Relaxed structures: amorphous SiO2/HfO2 with an oxide layer of 50% Li and 50% Mo

Each slab has the added oxide between SiO2 below and HfO2 above. Learned potentials melted, quenched and relaxed it. DFT then relaxed only its middle, for up to 12 steps.

A slab (Hf24Li4Mo4O110Si24), relaxed in r2SCAN:
166
Lattice="10.5 0 0 0 10.5 0 0 0 29" pbc="T T F"
O 0.204 5.249 5.159
O 2.096 7.242 5.292
O 9.776 2.42 5.413
O 10 7.893 5.514
O 7.37 8.236 5.497
O 7.091 1.838 5.559
O 4.869 7.239 5.628
O 8.949 10.359 5.622
Si 0.604 6.722 5.779
Si 8.625 1.405 6.045
Si 10.411 3.842 5.995
Si 3.409 7.758 6.136
Si 8.78 8.806 6.095
O 4.255 3.054 6.164
O 3.461 9.398 6.161
Si 6.324 7.329 6.349
Si 5.748 2.313 6.446
O 7.015 5.874 6.539
O 1.421 3.504 6.578
O 9.135 4.276 6.908
O 5.224 0.851 6.968
Si 2.862 2.906 7.085
Si 3.783 0.12 7.192
O 2.651 1.291 7.154
O 6.499 3.457 7.318
Si 7.624 4.631 7.362
O 0.657 6.54 7.396
O 3.221 7.095 7.615
O 8.755 1.414 7.688
O 8.639 8.682 7.744
O 6.136 8.044 7.813
Si 1.826 6.92 8.438
O 3.176 3.6 8.543
Si 7.291 8.768 8.703
O 3.758 9.966 8.653
O 7.843 4.937 8.926
O 7.026 10.352 8.951
Si 8.107 1.064 9.1
O 1.563 8.374 9.078
O 1.975 5.742 9.53
Si 2.59 9.477 9.696
O 7.489 2.378 9.791
O 9.395 0.535 9.855
Si 2.581 4.283 9.904
O 7.859 8.104 10.071
O 1.599 0.185 10.155
Si 7.625 3.945 10.225
O 1.449 3.304 10.528
Si 0.115 0.223 10.814
O 3.318 8.807 10.947
O 6.263 4.307 11.024
O 3.704 4.499 11.061
O 8.86 4.12 11.256
Si 8.977 8.173 11.26
O 10.198 9.222 11.299
O 9.585 6.681 11.484
O 0.089 1.43 11.892
O 4.834 2.236 11.884
Si 4.97 3.86 11.862
Si 1.045 2.75 12.013
O 5.451 8.056 12.101
Si 4.008 8.818 12.404
O 8.054 8.593 12.555
O 2.372 2.108 12.725
Mo 9.219 5.306 12.755
O 7.462 6.121 12.832
O 4.154 10.415 12.817
Si 3.849 1.489 12.943
O 0.423 3.995 12.858
Si 6.78 7.613 12.903
O 4.988 4.279 13.458
O 3.155 8.073 13.523
O 0.798 9.4 13.773
O 10.17 6.086 13.944
Li 9.481 9.904 13.924
O 8.465 4.018 14.108
Li 1.549 5.363 14.221
O 9.129 1.259 14.425
O 6.35 7.913 14.42
O 4.214 2.017 14.475
Si 4.38 3.634 14.862
Mo 1.898 8.793 14.957
O 3.096 4.561 15.247
Mo 8.887 2.714 15.287
O 8.648 9.024 15.448
O 3.062 9.977 15.414
O 1.981 6.967 15.576
Li 4.534 0.465 15.86
Mo 7.228 8.266 15.98
O 7.512 2.467 16.321
O 5.16 3.555 16.289
O 10.329 3.024 16.372
O 0.731 9.195 16.402
O 7.613 6.585 16.482
O 5 6.73 16.523
O 5.982 9.556 16.494
Hf 3.224 5.988 16.761
O 4.572 0.971 17.774
Hf 5.904 2.679 17.925
O 2.124 4.589 18.048
Hf 6.199 6.368 18.082
O 2.46 7.891 18.143
O 7.447 8.35 18.116
O 1.561 1.101 18.177
Hf 0.636 3.114 18.251
O 7.026 4.439 18.286
Hf 0.806 9.35 18.33
O 7.085 1.019 18.362
Hf 5.838 9.841 18.52
O 4.46 5.471 18.658
O 10.077 4.816 18.768
Li 0.826 6.212 18.791
O 10.252 7.696 18.866
O 5.184 7.906 19.026
O 9.558 2.507 19.329
O 9.579 10.066 19.272
Hf 3.17 1.154 19.359
O 4.4 2.861 19.388
Hf 8.423 4.398 19.721
Hf 8.61 8.211 19.74
Hf 3.206 4.5 19.808
O 4.285 10.036 19.842
Hf 8.357 1.047 19.878
Hf 3.367 8.127 19.87
O 7.618 6.338 20.043
O 1.885 2.873 20.098
O 1.888 9.684 20.107
O 7.163 9.776 20.24
O 7.189 2.787 20.251
O 2.284 6.311 20.277
O 0.126 1.056 21.801
O 5.374 1.055 21.802
O 0.125 4.555 21.799
O 5.374 4.556 21.804
O 0.124 8.061 21.8
O 5.375 8.055 21.8
O 2.654 1.06 21.996
O 7.904 1.053 22.001
O 2.653 4.559 21.997
O 7.901 4.552 21.997
O 2.652 8.061 21.993
O 7.902 8.057 21.999
Hf 1.539 2.809 22.284
Hf 6.788 2.803 22.287
Hf 1.539 6.31 22.281
Hf 6.789 6.304 22.286
Hf 1.536 9.81 22.282
Hf 6.788 9.805 22.287
Hf 4.122 1.056 23.387
Hf 9.376 1.054 23.389
Hf 4.125 4.557 23.389
Hf 9.376 4.554 23.384
Hf 4.122 8.058 23.384
Hf 9.375 8.057 23.387
O 0.17 2.808 23.757
O 2.977 2.809 23.813
O 5.419 2.805 23.761
O 8.229 2.805 23.814
O 0.171 6.309 23.754
O 2.979 6.31 23.808
O 5.421 6.309 23.76
O 8.231 6.304 23.809
O 0.166 9.81 23.756
O 2.972 9.809 23.812
O 5.413 9.805 23.755
O 8.224 9.806 23.82

A slab (Hf24Li4Mo4O110Si24), relaxed in r2SCAN:
166
Lattice="10.5 0 0 0 10.5 0 0 0 29" pbc="T T F"
O 7.592 0.254 5.192
O 5.003 0.852 5.183
O 8.409 8.034 5.198
O 10.147 10.115 5.418
O 2.281 0.068 5.469
O 4.732 4.597 5.632
O 7.334 5.437 5.57
O 6.743 2.852 5.738
Si 8.635 9.6 5.72
Si 6.46 1.243 5.853
O 3.147 2.494 5.936
O 2.041 4.934 5.906
Si 3.574 0.929 5.981
O 9.927 5.965 6.003
Si 8.407 6.592 6.028
Si 6.264 4.363 6.188
Si 3.355 4.049 6.321
Si 0.918 10.482 6.367
Si 0.693 5.272 6.774
O 0.814 1.424 7.089
O 8.428 9.501 7.329
O 6.341 0.931 7.445
O 0.218 3.897 7.438
O 3.861 0.274 7.457
O 7.872 6.981 7.52
O 5.873 8.886 7.636
O 0.94 9.397 7.571
O 6.105 4.55 7.819
O 3.555 4.084 7.946
O 1.153 6.205 8.001
Si 7.405 8.448 8.025
Si 5.293 10.36 8.097
Si 0.314 2.493 8.18
O 9.287 2.164 8.573
Si 4.897 4.13 8.86
Si 0.786 9.29 9.183
Li 8.255 4.179 9.367
O 9.198 5.708 9.397
Si 0.173 6.289 9.363
O 1.265 2.393 9.507
O 10.184 10.394 9.62
O 4.747 5.507 9.673
O 0.173 7.893 9.66
O 7.476 8.666 9.67
O 5.383 10.348 9.695
Si 9.238 1.153 9.9
O 5.364 2.984 9.894
O 2.182 9.567 9.992
O 7.739 0.731 10.2
Si 6.777 9.956 10.44
O 1.004 5.495 10.507
Li 7.728 6.86 10.629
O 9.861 1.978 11.149
Si 0.993 2.164 11.129
Si 4.8 6.027 11.207
O 7.412 3.863 11.358
O 5.897 7.117 11.438
Si 5.839 3.329 11.45
O 3.304 6.588 11.496
Si 2.422 9.949 11.564
O 1.584 0.816 11.786
O 1.583 3.439 11.931
O 4.999 4.577 12.037
Si 0.792 4.872 11.963
O 6.471 9.919 12.029
O 3.922 10.35 11.982
O 5.629 1.946 12.252
O 8.191 6.359 12.346
O 9.829 4.383 12.406
Si 8.271 4.804 12.479
O 1.978 8.662 12.482
Si 5.278 0.407 12.627
Si 2.5 7.132 12.755
O 1.232 6.082 13.006
Li 6.859 7.518 13.025
O 7.723 4.239 13.942
O 3.453 7.002 14.054
O 5.221 0.29 14.238
Li 10.447 6.589 14.601
O 6.692 8.515 14.931
O 1.852 3.245 15.077
O 8.514 6.648 15.195
O 7.701 0.453 15.584
Mo 8 5.046 15.599
Mo 6.285 10.035 15.592
O 1.424 6.858 15.768
Mo 3.146 6.708 15.911
O 3.822 5.093 16.247
O 4.16 8.146 16.306
O 3.266 1.22 16.414
O 9.443 4.401 16.368
O 0.379 1.302 16.488
Mo 1.858 2.345 16.496
O 6.544 4.846 16.537
O 5.705 10.057 17.378
O 0.916 3.382 17.89
O 5.785 2.766 18.014
O 3.261 2.952 18.043
O 3.004 6.729 18
O 8.527 9.808 18.129
Hf 9.819 0.937 18.244
Hf 4.791 4.544 18.15
O 0.425 6.38 18.226
O 8.443 6.382 18.188
O 0.515 9.668 18.151
Hf 4.438 1.188 18.313
O 8.739 2.748 18.273
O 5.554 6.425 18.277
Hf 4.465 8.167 18.404
O 3.351 9.907 18.373
Hf 9.811 4.662 18.488
Hf 9.84 8.059 18.604
O 0.831 1.241 19.57
Hf 7.222 2.788 19.605
O 6.039 0.987 19.69
Hf 1.984 3.032 19.69
O 6.117 4.535 19.748
Hf 1.902 6.383 19.678
Hf 7.087 6.379 19.652
O 6.055 8.328 19.698
Hf 1.872 9.876 19.683
Hf 7.275 9.912 19.717
O 3.376 4.695 19.942
O 0.754 4.629 20.032
O 8.611 1.046 20.135
O 3.343 1.287 20.084
O 8.557 4.624 20.118
O 0.768 8.108 20.054
O 3.317 8.069 20.14
O 8.562 8.118 20.168
O 2.191 2.885 21.777
O 7.44 2.888 21.788
O 2.188 6.389 21.781
O 7.436 6.391 21.794
O 2.187 9.88 21.777
O 7.434 9.884 21.79
O 4.72 2.884 21.978
O 9.967 2.886 21.982
O 4.719 6.385 21.975
O 9.965 6.386 21.982
O 4.716 9.882 21.983
O 9.963 9.882 21.986
Hf 3.606 1.133 22.26
Hf 8.855 1.134 22.271
Hf 3.605 4.634 22.259
Hf 8.852 4.635 22.274
Hf 3.602 8.133 22.262
Hf 8.849 8.134 22.276
Hf 0.945 2.882 23.365
Hf 6.19 2.883 23.371
Hf 0.939 6.383 23.367
Hf 6.184 6.383 23.375
Hf 0.943 9.88 23.366
Hf 6.188 9.882 23.375
O 2.238 1.131 23.73
O 7.485 1.136 23.742
O 2.238 4.63 23.734
O 7.484 4.631 23.749
O 2.238 8.136 23.741
O 5.043 1.135 23.794
O 10.298 1.134 23.794
O 5.041 4.636 23.791
O 10.297 4.636 23.796
O 5.041 8.13 23.794
O 7.484 8.138 23.754
O 10.296 8.131 23.798

A slab (Hf24Li4Mo4O110Si24), relaxed in r2SCAN:
166
Lattice="10.5 0 0 0 10.5 0 0 0 29" pbc="T T F"
O 1.678 7.81 5.109
O 2.26 10.498 5.341
O 1.025 2.388 5.551
O 1.518 5.007 5.606
O 9.948 6.637 5.574
O 4.038 8.484 5.761
O 7.526 5.428 5.88
Si 1.042 6.544 5.89
Si 2.509 8.99 5.867
Si 2.102 1.363 6.217
O 3.497 2.172 6.207
O 5.216 6.1 6.241
O 5.747 3.474 6.281
Si 0.705 3.779 6.326
O 9.637 4.157 6.3
O 5.687 0.768 6.367
Si 9.001 5.64 6.428
Si 6.244 4.941 6.727
Si 4.978 2.168 6.821
Si 4.938 7.596 6.769
O 6.199 8.6 7.041
O 2.074 9.091 7.419
O 1.365 6.654 7.489
Si 6.011 10.142 7.508
O 1.629 1.094 7.765
O 0.963 3.523 7.928
O 8.922 6.267 7.92
O 4.189 7.248 8.137
O 7.383 0.137 8.176
O 9.574 1.588 8.225
O 6.573 4.87 8.334
Si 1.471 7.997 8.415
O 4.911 2.234 8.464
O 4.709 10.22 8.534
Si 0.591 2.062 8.569
O 10.448 8.305 8.842
Si 8.236 1.189 9.044
Si 9.466 7.04 9.219
O 7.436 2.558 9.318
Si 4.449 1.019 9.507
Si 6.885 4.022 9.701
Si 3.824 7.039 9.683
O 2.386 7.875 9.773
O 0.751 2.284 10.117
O 3.534 5.527 10.125
O 8.309 7.735 10.119
O 10.242 5.949 10.167
O 3.012 0.687 10.256
O 8.803 0.513 10.407
O 5.566 3.977 10.626
O 7.994 4.761 10.603
O 4.926 7.707 10.637
O 5.51 1.058 10.736
O 3.126 2.974 10.768
Li 2.266 9.518 10.871
Si 4.029 4.253 11.022
Si 1.94 1.765 11.095
O 0.941 0.192 11.377
Si 9.343 5.249 11.357
Si 9.826 0.21 11.639
Si 8.445 7.94 11.741
O 10.017 4.026 12.132
Si 5.372 8.11 12.148
O 9.403 9.196 12.114
Si 5.479 0.577 12.272
O 8.984 6.518 12.338
O 6.962 8.206 12.303
O 4.78 9.609 12.372
O 1.52 2.35 12.592
O 3.976 4.62 12.613
O 7.003 0.631 12.797
O 9.599 1.392 12.778
Si 0.006 2.764 13.063
O 4.522 1.507 13.228
O 4.752 7.09 13.198
O 1.974 5.993 13.948
Mo 3.643 5.769 14.04
Mo 7.616 0.384 14.587
O 10.324 3.203 14.593
Mo 3.67 1.208 14.884
O 8.875 9.755 14.925
O 2.442 2.355 15.109
O 2.976 10.06 15.086
O 6.198 10.166 15.194
O 4.009 4.818 15.439
O 3.712 7.444 15.441
O 7.915 1.905 15.49
O 1.021 8.351 15.972
O 4.687 1.494 16.236
Hf 9.262 3.403 16.279
Mo 2.676 8.524 16.343
Li 9.653 8.771 16.444
O 8.166 4.957 16.499
Li 2.968 3.438 16.677
O 3.126 9.711 17.742
O 9.33 2.081 17.826
O 10.429 4.296 17.761
O 2.629 7.254 17.838
O 9.71 6.965 18.009
O 6.098 7.18 17.971
O 9.395 9.78 18.012
O 2.834 1.927 18.083
O 2.755 4.725 18.114
O 6.311 1.961 18.174
O 6.034 4.699 18.189
Hf 7.76 5.992 18.197
O 6.234 9.984 18.166
Hf 4.575 0.886 18.431
Hf 0.966 5.934 18.439
Hf 7.941 0.698 18.538
Hf 4.46 5.945 18.502
Li 1.134 0.871 18.664
Hf 2.69 3.256 19.636
Hf 9.794 3.266 19.587
Hf 6.178 8.577 19.577
Hf 9.684 8.557 19.562
Hf 6.297 3.333 19.655
O 7.91 7.49 19.722
Hf 2.636 8.713 19.66
O 8.082 4.741 19.823
O 0.996 7.447 19.8
O 4.367 7.483 19.806
O 0.937 2.256 19.874
O 4.518 2.258 19.933
O 8.051 2.168 20.003
O 1.036 9.949 19.985
O 4.364 10.047 20.034
O 0.917 4.796 20.08
O 4.422 4.782 20.125
O 7.964 9.968 20.134
O 2.713 3.615 21.739
O 6.215 3.615 21.741
O 9.715 3.617 21.743
O 2.715 8.865 21.728
O 6.212 8.868 21.729
O 9.715 8.871 21.727
O 2.714 0.892 21.923
O 6.214 0.892 21.927
O 9.714 0.896 21.924
O 2.715 6.139 21.934
O 6.215 6.14 21.932
O 9.715 6.142 21.923
Hf 0.964 5.025 22.223
Hf 4.464 5.025 22.224
Hf 7.965 5.024 22.225
Hf 0.963 10.277 22.21
Hf 4.463 10.276 22.209
Hf 7.964 10.279 22.209
Hf 2.714 2.358 23.319
Hf 6.214 2.357 23.321
Hf 9.715 2.358 23.323
Hf 2.715 7.614 23.315
Hf 6.215 7.614 23.315
Hf 9.715 7.612 23.31
O 0.964 1.208 23.741
O 4.463 1.209 23.739
O 7.964 1.209 23.743
O 0.965 3.651 23.695
O 4.463 3.651 23.694
O 7.963 3.651 23.697
O 0.96 6.464 23.745
O 4.465 6.464 23.748
O 7.968 6.465 23.745
O 0.963 8.903 23.681
O 4.462 8.905 23.682
O 7.961 8.904 23.678

A slab (Hf24Li4Mo4O110Si24), relaxed in r2SCAN:
166
Lattice="10.5 0 0 0 10.5 0 0 0 29" pbc="T T F"
O 0.426 2.668 5.091
O 3.056 2.138 5.213
O 5.72 2.302 5.156
O 8.345 2.953 5.243
O 6.562 4.777 5.721
Si 6.883 3.196 5.851
Si 4.426 1.811 6.004
Si 1.737 2.535 6.046
Si 9.728 3.36 5.951
O 4.343 6.039 6.046
O 10.031 4.957 6.076
O 3.531 8.483 6.124
O 1.696 6.511 6.224
O 4.562 0.267 6.38
Si 3.181 6.99 6.626
O 1.871 3.975 6.815
Si 5.746 5.693 6.77
Si 0.891 5.282 6.916
O 1.403 1.349 7.123
Si 4.098 9.515 7.247
O 6.633 6.939 7.258
O 4.299 2.592 7.427
O 6.863 2.815 7.446
O 9.836 2.84 7.506
O 9.449 0.381 7.98
Si 0.095 1.511 8.078
O 5.412 4.876 8.132
O 5.341 8.984 8.136
Si 5.512 3.273 8.246
O 10.353 8.264 8.158
O 3.284 7.019 8.26
O 7.892 8.933 8.308
O 2.936 9.624 8.398
O 0.522 5.616 8.455
Si 6.588 8.017 8.462
Si 9.337 9.419 8.729
Si 0.219 7.052 9.211
Si 2.896 8.232 9.29
O 0.516 1.563 9.652
O 5.528 2.907 9.805
O 6.431 7.288 9.843
O 1.54 7.688 9.947
O 9.576 6.924 10.329
O 9.416 9.418 10.366
O 3.913 8.462 10.523
Li 3.593 2.934 10.806
O 6.994 5.006 11
Si 6.184 3.606 11.166
Si 6.717 6.58 11.243
Si 0.645 1.858 11.269
Si 9.31 8.185 11.527
O 2.084 2.431 11.586
O 7.197 2.481 11.717
O 9.842 2.783 11.656
O 4.836 3.904 11.952
O 5.294 6.794 12.042
O 7.84 7.456 12.004
Si 4.346 8.099 12.005
O 0.537 0.573 12.373
O 0.194 7.693 12.384
Si 8.551 2.582 12.611
O 2.322 5.447 12.764
O 9.009 9.358 12.801
O 5.099 9.322 12.861
Li 2.531 1.317 13.098
O 3.073 8.137 13.066
Li 7.149 9.213 13.321
Si 9.877 0.063 13.444
O 8.792 1.284 13.541
Mo 0.928 6.411 13.453
O 8.257 3.791 13.646
Hf 3.788 4.356 13.633
O 10.195 5.23 13.771
O 3.877 2.404 13.9
Si 3.88 9.239 14.046
O 3.212 0.049 14.562
O 4.932 5.667 14.624
O 1.262 7.002 15.008
O 10.383 10.196 14.958
O 6.832 9.617 15.239
Mo 9.025 4.226 15.325
O 4.475 8.321 15.256
O 2.766 4.018 15.359
O 1.335 1.637 15.579
Hf 3.415 2.009 15.79
Si 4.579 6.724 15.763
O 8.459 5.736 15.863
O 0.089 4.004 16.06
O 7.987 2.952 16.185
O 5.358 2.163 16.299
Mo 0.849 0.242 16.601
O 3.276 6.406 16.592
O 5.86 7.095 16.728
Mo 6.141 8.959 16.668
Si 6.714 2.409 17.119
Hf 2.134 4.866 17.074
O 0.717 8.962 17.203
O 2.587 0.329 17.3
Li 9.185 6.599 17.423
O 4.928 9.951 17.469
O 2.875 3.039 17.656
O 7.167 1.086 17.94
O 7.441 8.852 17.884
O -0.001 0.982 18.005
O 0.508 5.784 17.978
O 6.54 3.612 18.185
O 7.703 6.267 18.558
O 3.269 5.214 18.847
O 3.112 8.385 19.029
Hf 0.932 8.206 19.053
Hf 3.692 10.472 19.152
O 4.848 1.589 19.501
O 9.616 7.419 19.529
Hf 3.397 3.186 19.622
Hf 6.827 4.884 19.595
Hf 7.443 7.921 19.686
O 2.227 1.467 19.811
Hf 7.009 0.842 19.891
Hf 0.02 5.458 19.874
O 5.695 6.747 19.968
Hf 3.658 6.753 20.021
Hf 0.178 1.171 20.099
O 8.781 1.703 20.122
O 5.424 9.682 20.211
O 1.144 9.789 20.181
O 1.452 4.018 20.288
O 8.724 4.548 20.331
O 1.581 6.728 20.329
O 8.315 9.681 20.281
O 5.048 4.206 20.399
O 3.424 2.823 21.925
O 6.932 2.821 21.929
O 10.422 2.823 21.928
O 3.423 8.075 21.919
O 6.927 8.07 21.92
O 10.422 8.075 21.918
O 3.426 0.102 22.114
O 6.925 0.098 22.11
O 10.422 0.102 22.112
O 3.422 5.348 22.122
O 6.925 5.347 22.121
O 10.42 5.349 22.12
Hf 1.67 4.234 22.411
Hf 5.173 4.236 22.412
Hf 8.672 4.23 22.415
Hf 1.672 9.487 22.398
Hf 5.174 9.484 22.402
Hf 8.673 9.481 22.398
Hf 3.425 1.57 23.507
Hf 6.926 1.563 23.508
Hf 10.422 1.566 23.508
Hf 3.42 6.823 23.505
Hf 6.923 6.821 23.507
Hf 10.421 6.822 23.504
O 1.673 0.42 23.927
O 5.177 0.42 23.93
O 8.671 0.415 23.928
O 1.674 2.861 23.882
O 5.172 2.862 23.882
O 8.674 2.858 23.89
O 1.67 5.673 23.935
O 5.172 5.676 23.934
O 8.67 5.671 23.938
O 1.669 8.115 23.871
O 5.169 8.116 23.877
O 8.673 8.113 23.876

A slab (Hf24Li4Mo4O110Si24), relaxed in r2SCAN:
166
Lattice="10.5 0 0 0 10.5 0 0 0 29" pbc="T T F"
O 8.34 2.939 5.106
O 9.342 5.638 5.345
O 2.795 9.296 5.536
O 4.373 0.968 5.694
O 0.444 3.66 5.704
O 0.24 7.899 5.669
Si 9.357 4.074 5.792
O 2.63 5.498 5.81
O 7.881 7.636 6.066
O 5.598 9.187 6.116
O 5.832 3.13 6.234
Si 9.432 7.019 6.213
Si 4.148 9.952 6.241
O 2.979 3.093 6.311
Si 1.805 4.212 6.436
O 5.072 6.774 6.403
Si 1.552 8.604 6.409
Si 4.413 2.364 6.542
Si 7.42 2.819 6.514
Si 6.339 7.835 6.68
Si 3.541 6.37 6.858
O 8.438 3.956 7.19
O 2.469 7.542 7.273
O 0.802 9.751 7.272
O 7.462 1.465 7.447
O 9.897 6.681 7.753
O 3.784 10.035 7.834
O 1.189 4.68 7.892
O 4.423 2.023 8.13
O 3.766 5.393 8.133
O 6.7 7.83 8.258
Si 0.62 0.262 8.511
O 9.77 1.144 8.498
O 1.883 1.278 8.512
Si 3.447 0.871 8.695
Si 0.252 5.694 8.753
Si 8.202 1.289 8.902
O 7.476 5.337 9.19
Si 6.785 6.759 9.475
O 7.995 2.728 9.591
O 9.921 4.604 9.647
Si 3.894 5.707 9.777
O 0.726 6.768 9.809
O 0.682 9.851 9.824
Si 8.393 4.242 9.938
O 7.82 0.181 9.998
O 5.341 6.374 10.015
O 3.779 0.557 10.256
O 3.676 4.262 10.494
O 3.014 6.773 10.607
O 7.659 7.493 10.614
O 5.848 3.238 11.346
Si 1.495 6.834 11.252
Si 0.72 9.808 11.43
Si 8.2 0.234 11.599
O 8.252 4.233 11.588
Si 3.389 0.668 11.836
Si 4.336 3.577 11.799
O 1.175 8.333 11.856
O 9.73 10.303 11.903
O 1.808 0.357 12.018
Si 7.516 7.938 12.13
O 7.836 1.656 12.236
O 7.25 9.561 12.238
O 3.604 2.222 12.286
Si 7.179 3.171 12.289
Li 10.332 4.523 12.31
O 1.145 5.728 12.298
O 4.277 10.156 12.769
O 8.901 7.562 12.894
O 6.235 7.444 12.96
O 4.269 4.662 13.064
O 6.723 3.495 13.746
O 10.241 3.404 13.883
Hf 5.408 9.017 13.903
O 4.071 7.398 14.361
Mo 4.109 5.645 14.612
Li 6.836 1.961 14.74
Mo 8.911 7.197 14.734
O 6.685 10.463 14.676
O 8.595 5.475 14.931
Li 7.023 4.447 15.237
O 2.61 5.278 15.312
O 7.603 8.056 15.432
Mo 9.845 3.447 15.544
O 10.411 7.696 15.456
O 8.197 2.94 15.757
O 5.291 5.262 15.915
Li 1.228 6.456 15.906
O 5.107 9.173 16.1
Si 6.15 10.455 16.195
O 0.175 1.997 16.289
O 5.569 1.455 16.365
O 0.094 4.943 16.402
O 6.917 10.104 17.608
O 1.512 9.733 17.947
O 6.473 3.571 18.017
O 4.008 6.944 18.028
O 6.537 6.936 17.982
O 3.944 3.53 18.089
O 1.269 7.07 18.054
O 9.235 3.481 18.179
O 9.393 7.19 18.2
Hf 5.277 8.592 18.211
O 9.614 10.262 18.227
Hf 10.493 1.824 18.309
Hf 5.199 1.937 18.264
O 1.187 3.491 18.255
Hf 5.32 5.253 18.267
O 4.286 10.494 18.28
Hf 0.052 5.216 18.429
Mo 0.204 8.653 18.637
Hf 7.935 10.411 19.499
O 1.515 1.489 19.59
O 6.741 1.591 19.568
Hf 2.626 3.448 19.609
Hf 7.811 3.466 19.572
Hf 2.71 6.886 19.591
Hf 7.842 6.979 19.565
Hf 2.783 10.424 19.581
O 6.707 5.248 19.823
O 6.707 8.76 19.755
O 1.503 5.266 19.88
O 9.219 1.671 20.004
O 4.025 5.233 20.005
O 9.21 5.248 20.016
O 3.942 8.627 19.988
O 3.962 1.751 20.06
O 1.295 8.61 20.101
O 9.275 8.725 20.074
O 2.834 3.45 21.712
O 8.086 3.45 21.702
O 2.836 6.949 21.713
O 8.087 6.95 21.702
O 2.834 10.452 21.713
O 8.085 10.451 21.703
O 0.113 3.447 21.903
O 5.36 3.446 21.908
O 0.114 6.947 21.901
O 5.361 6.945 21.906
O 0.112 10.445 21.904
O 5.36 10.446 21.908
Hf 4.247 1.696 22.2
Hf 9.5 1.696 22.188
Hf 4.247 5.195 22.199
Hf 9.499 5.197 22.187
Hf 4.249 8.695 22.198
Hf 9.5 8.696 22.187
Hf 1.582 3.445 23.295
Hf 6.837 3.445 23.289
Hf 1.582 6.945 23.295
Hf 6.836 6.945 23.288
Hf 1.583 10.445 23.295
Hf 6.837 10.445 23.29
O 0.436 1.696 23.715
O 2.877 1.699 23.672
O 5.69 1.695 23.721
O 8.13 1.698 23.66
O 0.435 5.197 23.717
O 2.877 5.196 23.671
O 5.689 5.196 23.72
O 8.129 5.198 23.658
O 0.435 8.695 23.717
O 2.877 8.698 23.669
O 5.689 8.695 23.72
O 8.129 8.697 23.657
